Relaxed structures from a DFT study of HI adsorbed on Si(100)-(2×1), with one Cl on each dimer atom

They can include metastable forms and reference structures, such as a clean host or a free molecule. Learned potentials proposed many of the starting structures, and made any amorphous part.

A slab (Cl8H17ISi56), relaxed in r2SCAN+rVV10 with the first 32 atoms held:
82
Lattice="10.8715 0 0 0 10.8715 0 0 0 28" pbc="T T F"
H 0.805 0.805 5.004
H 6.24 0.804 5
H 1.913 1.913 5.004
H 7.35 1.914 5
H 3.523 3.523 5.004
H 8.958 3.522 5
H 4.63 4.63 5.004
H 10.068 4.632 5
H 0.804 6.24 5
H 6.241 6.241 5.004
H 7.348 7.348 5.004
H 1.914 7.35 5
H 3.522 8.958 5
H 8.959 8.959 5.004
H 4.632 10.068 5
H 10.066 10.066 5.004
Si 0 0 5.927
Si 5.436 0 5.927
Si 2.718 2.718 5.927
Si 8.154 2.718 5.927
Si 0 5.436 5.927
Si 5.436 5.436 5.927
Si 2.718 8.154 5.927
Si 8.154 8.154 5.927
Si 4.077 1.359 7.286
Si 9.513 1.359 7.286
Si 1.359 4.077 7.286
Si 6.795 4.077 7.286
Si 4.077 6.795 7.286
Si 9.513 6.795 7.286
Si 1.359 9.513 7.286
Si 6.795 9.513 7.286
Si 8.132 0.022 8.643
Si 5.458 2.696 8.643
Si 10.85 2.74 8.643
Si 8.175 5.414 8.643
Si 2.696 5.458 8.643
Si 0.022 8.133 8.643
Si 5.414 8.176 8.643
Si 2.74 10.85 8.643
Si 1.359 1.359 9.922
Si 4.077 4.077 9.922
Si 6.795 6.795 9.922
Si 9.513 9.513 9.922
Si 6.795 1.359 10.077
Si 9.512 4.077 10.077
Si 1.359 6.795 10.077
Si 4.077 9.513 10.077
Si -0.001 0.001 11.245
Si 2.718 2.718 11.244
Si 5.436 5.435 11.245
Si 8.153 8.155 11.244
Si 5.436 0.001 11.474
Si 8.153 2.719 11.474
Si 0 5.436 11.473
Si 2.718 8.154 11.473
Si 9.578 1.295 12.726
Si 4.012 1.425 12.725
Si 1.425 4.012 12.725
Si 6.73 4.143 12.726
Si 4.143 6.73 12.725
Si 9.446 6.86 12.723
Si 6.859 9.448 12.725
Si 1.294 9.579 12.724
Si 2.214 0.505 13.937
Si 0.503 2.216 13.939
Si 4.934 3.221 13.94
Si 3.223 4.931 13.936
Si 7.65 5.941 13.939
Si 5.939 7.651 13.938
Si 10.365 8.66 13.933
Si 8.654 10.371 13.939
Cl 2.708 0.005 15.873
Cl 0.01 2.713 15.874
Cl 5.429 2.725 15.874
Cl 2.73 5.425 15.876
Cl 8.148 5.447 15.873
Cl 5.437 8.143 15.873
Cl 10.854 8.162 15.874
Cl 8.16 10.864 15.874
H 2.499 8.149 17.311
I 2.817 8.16 18.893

A slab (Cl8H17ISi56), relaxed in r2SCAN+rVV10 with the first 32 atoms held:
82
Lattice="10.8715 0 0 0 10.8715 0 0 0 28" pbc="T T F"
H 0.805 0.805 5.004
H 6.24 0.804 5
H 1.913 1.913 5.004
H 7.35 1.914 5
H 3.523 3.523 5.004
H 8.958 3.522 5
H 4.63 4.63 5.004
H 10.068 4.632 5
H 0.804 6.24 5
H 6.241 6.241 5.004
H 7.348 7.348 5.004
H 1.914 7.35 5
H 3.522 8.958 5
H 8.959 8.959 5.004
H 4.632 10.068 5
H 10.066 10.066 5.004
Si 0 0 5.927
Si 5.436 0 5.927
Si 2.718 2.718 5.927
Si 8.154 2.718 5.927
Si 0 5.436 5.927
Si 5.436 5.436 5.927
Si 2.718 8.154 5.927
Si 8.154 8.154 5.927
Si 4.077 1.359 7.286
Si 9.513 1.359 7.286
Si 1.359 4.077 7.286
Si 6.795 4.077 7.286
Si 4.077 6.795 7.286
Si 9.513 6.795 7.286
Si 1.359 9.513 7.286
Si 6.795 9.513 7.286
Si 8.132 0.022 8.643
Si 5.458 2.696 8.643
Si 10.85 2.74 8.643
Si 8.176 5.414 8.643
Si 2.696 5.458 8.643
Si 0.022 8.132 8.643
Si 5.414 8.176 8.643
Si 2.74 10.85 8.643
Si 1.359 1.359 9.922
Si 4.077 4.077 9.922
Si 6.795 6.795 9.922
Si 9.513 9.513 9.922
Si 6.795 1.359 10.077
Si 9.513 4.077 10.077
Si 1.359 6.795 10.077
Si 4.077 9.513 10.077
Si -0.001 0.001 11.244
Si 2.718 2.718 11.244
Si 5.436 5.436 11.244
Si 8.154 8.154 11.244
Si 5.436 0 11.473
Si 8.154 2.718 11.474
Si 0 5.436 11.473
Si 2.718 8.154 11.473
Si 9.578 1.294 12.725
Si 4.012 1.425 12.724
Si 1.424 4.011 12.724
Si 6.73 4.143 12.725
Si 4.143 6.729 12.724
Si 9.447 6.86 12.724
Si 6.861 9.448 12.724
Si 1.294 9.579 12.724
Si 2.214 0.505 13.936
Si 0.503 2.216 13.939
Si 4.933 3.221 13.939
Si 3.222 4.932 13.936
Si 7.651 5.939 13.939
Si 5.941 7.65 13.936
Si 10.367 8.658 13.936
Si 8.657 10.369 13.939
Cl 2.709 0.009 15.874
Cl 0.009 2.712 15.874
Cl 5.426 2.725 15.873
Cl 2.727 5.427 15.874
Cl 8.147 5.445 15.873
Cl 5.445 8.145 15.874
Cl 10.863 8.163 15.873
Cl 8.16 10.863 15.874
H 2.716 8.153 17.293
I 2.72 8.154 18.907
